Relaxed surfaces of CdBeO2 (I-42d)

Miller indices refer to the conventional cell with roughly a = 4.7 Å, c = 7.8 Å. A slab's termination, or an adsorbate's site, needn't be the most stable one. Unless it was free, the lattice is the bulk crystal's, which may come from another functional.

A (110) slab (8 Be, 8 Cd and 16 O atoms), relaxed in r2SCAN:
32
Lattice="5.0496 0 0 -0.7712 4.9904 0 0 0 26.538" pbc="T T F"
O -0.226 4.102 7.274
Cd 2.357 0.126 7.499
Be 4.602 2.685 7.817
O 3.194 2.027 7.884
O 0.632 2.07 8.8
Be 2.197 2.476 9.139
Cd 4.922 0.061 9.171
O 2.245 4.083 9.469
O 2.699 1.599 10.484
Cd -0.35 2.513 10.815
Be 1.75 4.957 10.792
O 0.162 4.619 11.117
O 2.697 4.575 12.112
Be 4.28 4.975 12.442
Cd 2.165 2.442 12.451
O 0.131 1.605 12.778
O -0.255 4.101 13.76
Be 4.665 2.479 14.096
Cd 1.78 4.937 14.087
O 3.083 2.08 14.426
O 0.548 2.124 15.421
Cd 0.035 0.017 15.723
Be 2.136 2.462 15.746
O 2.313 4.094 16.054
O 2.631 1.588 17.069
Cd 4.536 2.557 17.367
Be 1.811 4.971 17.399
O 0.247 4.565 17.738
Be 4.987 0.19 18.721
O 2.808 4.522 18.654
Cd 1.972 2.621 19.039
O 0.16 1.607 19.264

A (102) slab (14 Be, 14 Cd and 28 O atoms), relaxed in r2SCAN:
56
Lattice="4.6481 0 0 0 12.0501 0 0 0 23.8415" pbc="T T F"
O 3.638 1.816 7.27
Cd 4.502 8.905 7.548
O 3.091 10.48 7.451
Cd 4.573 12.004 7.516
O 4.068 4.46 7.591
Be 4.445 2.995 7.81
Be 4.477 5.912 7.849
O 3.485 7.07 7.802
O 1.131 6.136 8.71
Cd 2.283 4.309 8.801
Cd 2.352 1.207 8.945
Be 2.318 7.263 8.91
O 1.613 8.759 8.888
Be 2.355 10.24 8.902
O 0.791 2.725 9.002
O 1.196 11.403 9.208
O 3.506 10.32 10.141
O 3.985 0.923 10.443
Cd 0.035 8.459 10.433
Be 0.025 11.47 10.437
Be 0.018 2.433 10.468
Cd 4.62 5.445 10.51
O 3.023 6.989 10.457
O 3.474 3.573 10.68
O 1.165 2.508 11.639
Cd 2.359 0.656 11.922
Be 2.333 3.648 11.897
O 1.646 5.165 11.921
Be 2.333 6.683 11.945
Cd 2.359 9.675 11.919
O 0.737 11.19 11.921
O 1.165 7.823 12.202
O 3.474 6.757 13.162
Cd 4.62 4.886 13.331
Cd 0.035 1.871 13.409
O 3.023 3.341 13.384
Be 0.018 7.897 13.373
O 3.985 9.407 13.399
Be 0.025 10.911 13.404
O 3.506 0.011 13.701
O 1.196 10.977 14.634
O 0.791 7.606 14.839
Be 2.355 0.091 14.94
Be 2.318 3.067 14.932
Cd 2.352 9.124 14.897
O 1.613 1.571 14.954
Cd 2.283 6.021 15.041
O 1.131 4.194 15.131
O 3.485 3.26 16.04
Be 4.477 4.418 15.992
Be 4.445 7.336 16.031
Cd 4.502 1.426 16.294
O 4.068 5.87 16.25
Cd 4.573 10.376 16.325
O 3.091 11.901 16.391
O 3.638 8.514 16.571

A (103) slab (20 Be, 20 Cd and 40 O atoms), relaxed in r2SCAN with the first 30 atoms held:
80
Lattice="8.289 0 0 2.6064 8.9233 0 0 0 25.5776" pbc="T T F"
Be 2.243 1.766 10.829
Be 3.546 6.228 10.829
O 3.6 2.58 11.332
O 4.903 7.042 11.332
Cd 5.084 0.936 11.389
Cd 6.387 5.398 11.389
O 6.96 2.081 11.669
O 8.264 6.543 11.669
Cd 7.925 0.106 11.949
Cd 9.229 4.568 11.949
O 1.772 0.693 12.006
O 3.075 5.155 12.006
Be 3.781 3.738 12.509
Be 5.084 8.2 12.509
O 5.398 3.994 12.789
O 6.701 8.456 12.789
Be 6.622 2.908 13.069
Be 7.925 7.37 13.069
Cd 1.175 2.078 13.629
O 7.979 3.722 13.572
Cd 2.478 6.54 13.629
O 9.283 8.184 13.572
O 3.051 3.223 13.909
O 4.354 7.684 13.909
Cd 4.016 1.248 14.189
O 6.152 1.835 14.245
Cd 5.319 5.71 14.189
O 7.455 6.297 14.245
Be 6.857 0.418 14.748
Be 8.16 4.88 14.748
O 6.83 0.31 7.057
Cd 8.544 1.573 7.136
O 2.127 2.512 7.456
Cd 9.799 7.215 7.521
O 3.68 7.289 7.696
Be 3.202 1.662 8.245
O 4.75 1.705 8.317
O 6.076 6.127 8.4
Be 4.51 6.18 8.352
Be 6.134 0.834 8.477
Cd 1.888 4.147 8.933
Be 7.297 5.323 8.864
O 8.773 5.893 8.924
O 7.482 1.529 9.156
Cd 3.272 8.762 9.285
O 3.778 5.275 9.419
O 2.564 0.88 9.47
Cd 4.927 3.407 9.621
Cd 6.265 7.936 9.593
O 8.366 8.474 9.688
O 7.046 4.063 9.758
Be 7.733 2.617 10.276
Be 9.009 7.089 10.287
O 1.045 2.87 10.561
O 2.304 7.272 10.578
O 8.468 0.627 14.991
O 9.759 5.168 15.022
Be 2.675 4.093 15.302
Be 4.022 8.541 15.288
O 2.701 0.415 15.864
O 4.045 4.971 15.852
Cd 5.423 3.264 15.975
Cd 6.834 7.777 15.958
O 7.358 4.307 16.081
O 8.806 8.658 16.183
Cd 8.405 2.412 16.271
O 2.279 3.021 16.393
Cd 9.773 6.681 16.661
O 3.593 7.417 16.675
Be 4.553 6.16 16.753
Be 3.038 1.689 17.048
O 4.656 1.668 17.143
Be 6.006 0.913 17.243
Be 7.298 5.288 17.305
O 6.016 6.189 17.263
O 7.308 1.416 17.897
Cd 0.781 0.161 18.062
O 8.647 5.419 18.1
Cd 1.43 3.615 18.425
O 2.208 1.641 18.496

A (101) slab (12 Be, 12 Cd and 24 O atoms), relaxed in r2SCAN:
48
Lattice="4.6481 0 0 0 8.9661 0 0 0 26.3042" pbc="T T F"
O 2.916 7.564 7.183
Cd 3.166 0.639 7.563
Cd 4.479 6.321 7.779
O 3.546 4.508 8.627
O 1.198 8.95 8.612
Be 2.189 7.681 8.686
Be 4.493 3.376 8.997
O 4.015 1.869 9.076
O 1.546 6.288 9.163
Be 2.31 4.899 9.618
Be 0.098 0.385 9.678
O 1.164 3.696 9.773
O 3.487 8.2 9.778
Cd 2.303 1.963 10.484
Cd 4.617 6.519 10.707
O 0.68 0.642 11.173
O 2.982 5.131 11.193
Cd 4.616 3.7 11.698
Cd 2.303 8.179 11.663
O 3.421 2.026 12.477
Be 4.607 0.864 12.636
O 1.121 6.531 12.576
Be 2.286 5.358 12.694
O 1.588 3.93 13.152
O 3.917 8.413 13.152
Be 2.286 2.502 13.61
O 1.121 1.328 13.728
Be 4.607 6.995 13.669
O 3.421 5.833 13.827
Cd 4.616 4.16 14.606
Cd 2.303 8.647 14.641
O 2.982 2.729 15.111
O 0.68 7.218 15.131
Cd 4.617 1.34 15.597
Cd 2.303 5.897 15.82
O 1.164 4.164 16.532
O 3.487 8.625 16.527
Be 0.098 7.475 16.626
Be 2.31 2.961 16.686
O 1.546 1.571 17.141
O 4.015 5.99 17.228
Be 4.493 4.483 17.307
Be 2.189 0.178 17.618
O 3.546 3.352 17.677
O 1.198 7.875 17.692
Cd 4.479 1.539 18.525
Cd 3.166 7.221 18.741
O 2.916 0.296 19.122
